Relaxed surfaces of CsNaY3F9O2 (Amm2)

Miller indices refer to the conventional cell with roughly a = 4.3 Å, b = 8.2 Å, c = 14.2 Å. A slab's termination, or an adsorbate's site, needn't be the most stable one. Unless it was free, the lattice is the bulk crystal's, which may come from another functional.

A (001) slab (2 Cs, 18 F, 2 Na, 4 O and 6 Y atoms), relaxed in r2SCAN+rVV10 with the first 12 atoms held:
32
Lattice="4.367 0 0 0 8.091 0 0 0 29.4312" pbc="T T F"
F 2.184 2.295 12.604
F 2.184 5.796 12.604
Y 0 2.103 12.982
Y 0 5.988 12.982
O 0.743 0 13.413
O 3.624 0 13.413
F 0 4.046 14.076
F 0 2.023 15.356
F 0 6.068 15.356
Y 0 4.046 16.261
F 2.184 4.046 16.532
Cs 2.184 0 16.571
F 0 1.854 8.125
F 0 6.237 8.125
Y 0 0 9.054
F 2.184 0 9.404
Cs 2.184 4.046 9.374
F 0 1.297 10.92
F 0 6.794 10.92
Na 2.184 0 11.613
F 0 4.046 11.678
F 0 2.735 18.092
F 0 5.356 18.092
Na 2.184 4.046 18.834
F 0 0 18.856
F 2.184 1.742 19.752
F 2.184 6.349 19.752
Y 0 1.889 20.13
Y 0 6.202 20.13
O 0.743 4.046 20.63
O 3.624 4.046 20.63
F 0 0 21.386

A (010) slab (3 Cs, 27 F, 3 Na, 6 O and 9 Y atoms), relaxed in r2SCAN+rVV10 with the first 22 atoms held:
48
Lattice="4.367 0 0 0 14.3312 0 0 0 29.0606" pbc="T T F"
F 2.184 8.64 12.236
Y 0 8.262 12.428
F 0 5.888 12.508
F 0 13.054 12.507
Y 0 1.096 12.587
F 2.184 1.474 12.78
F 0 10.36 13.227
F 0 0.003 14.53
F 0 2.42 14.53
Cs 2.184 4.673 14.53
O 0.743 7.831 14.53
O 3.624 7.831 14.53
Na 2.184 9.598 14.53
F 2.184 11.877 14.53
Y 0 12.148 14.53
F 0 10.36 15.833
F 2.184 1.474 16.281
Y 0 1.096 16.473
F 0 5.888 16.553
Y 0 8.262 16.633
F 0 13.054 16.553
F 2.184 8.64 16.825
F 0 13.777 7.44
F 2.184 1.719 8.2
Y 0 1.177 8.448
F 0 3.423 9.051
F 0 7.101 10.276
O 0.747 0.687 10.47
O 3.62 0.687 10.47
Na 2.184 2.495 10.521
F 2.184 4.74 10.54
Y 0 5.058 10.544
Cs 2.184 11.484 10.64
F 0 9.694 10.786
F 0 3.184 11.746
F 0 3.184 17.315
F 0 9.694 18.275
Cs 2.184 11.484 18.421
Na 2.184 2.495 18.54
F 2.184 4.74 18.521
Y 0 5.058 18.516
O 0.747 0.687 18.59
O 3.62 0.687 18.59
F 0 7.101 18.785
F 0 3.423 20.009
Y 0 1.177 20.613
F 2.184 1.719 20.861
F 0 13.777 21.621

A (001) slab (4 Cs, 36 F, 4 Na, 8 O and 12 Y atoms), relaxed in r2SCAN+rVV10 with the first 30 atoms held:
64
Lattice="8.091 0 0 0 8.7341 0 0 0 30.7112" pbc="T T F"
F 2.023 0 12.662
F 6.068 0 12.662
F 2.023 4.367 12.662
F 6.068 4.367 12.662
Y 4.046 0 13.568
Y 4.046 4.367 13.568
F 4.046 2.184 13.838
F 4.046 6.551 13.838
Cs 0 2.184 13.877
Cs 0 6.551 13.877
F 2.742 0 15.356
F 5.349 0 15.356
F 2.742 4.367 15.356
F 5.349 4.367 15.356
F 0 0 16.13
Na 4.046 2.184 16.117
F 0 4.367 16.13
Na 4.046 6.551 16.117
F 1.751 2.184 17.076
F 6.34 2.184 17.076
F 1.751 6.551 17.076
F 6.34 6.551 17.076
Y 1.943 0 17.454
Y 6.148 0 17.454
Y 1.943 4.367 17.454
Y 6.148 4.367 17.454
O 4.046 0.743 17.885
O 4.046 3.624 17.885
O 4.046 5.11 17.885
O 4.046 7.991 17.885
F 6.382 0 7.941
F 6.382 4.367 7.941
Na 7.175 2.184 8.164
Na 7.175 6.551 8.164
F 3.614 0 8.985
F 3.614 4.367 8.985
F 5.54 2.184 9.862
F 5.54 6.551 9.862
Y 5.812 0 10.017
Y 5.812 4.367 10.017
O 7.993 0.752 10.059
O 7.993 3.615 10.059
O 7.993 5.119 10.059
O 7.993 7.982 10.059
Y 1.996 0 10.408
Y 1.996 4.367 10.408
F 2.298 2.184 10.759
F 2.298 6.551 10.759
F 4.052 0 11.403
F 4.052 4.367 11.403
F 8.078 0 18.563
F 8.078 4.367 18.563
F 2.058 0 19.851
F 2.058 4.367 19.851
F 6.033 0 20.008
F 6.033 4.367 20.008
Cs 4.011 2.184 20.579
Cs 4.011 6.551 20.579
F 7.934 2.184 20.688
F 7.934 6.551 20.688
Y 0.047 0 20.784
Y 0.047 4.367 20.784
F 0.805 0 22.656
F 0.805 4.367 22.656

A (011) slab (2 Cs, 18 F, 2 Na, 4 O and 6 Y atoms), relaxed in r2SCAN+rVV10 with the first 11 atoms held:
32
Lattice="4.367 0 0 0 8.2287 0 0 0 29.339" pbc="T T F"
Cs 2.184 8.047 12.94
Y 0 3.977 13.006
F 2.184 4.401 12.988
F 0 6.085 14.047
F 0 1.871 14.103
F 0 3.98 15.236
F 2.184 6.122 16.037
F 0 8.108 16.054
Y 0 2.077 16.31
F 2.184 1.841 16.443
Y 0 5.888 16.39
F 0 8.18 8.003
F 0 4.135 8.794
F 2.184 1.995 8.875
Y 0 6.37 9.201
F 2.184 6.117 9.279
Y 0 1.839 9.357
F 0 8.102 10.504
Na 2.184 4.198 10.556
F 0 5.397 11.143
O 0.745 2.593 11.282
O 3.622 2.593 11.282
F 0 3.864 17.575
Na 2.184 8.176 17.75
F 0 1.133 18.254
O 0.732 6.55 18.394
O 3.635 6.55 18.394
F 2.184 0.144 19.992
Y 0 7.978 20.166
Cs 2.184 3.963 20.427
F 0 1.677 21.047
F 0 6.231 21.309
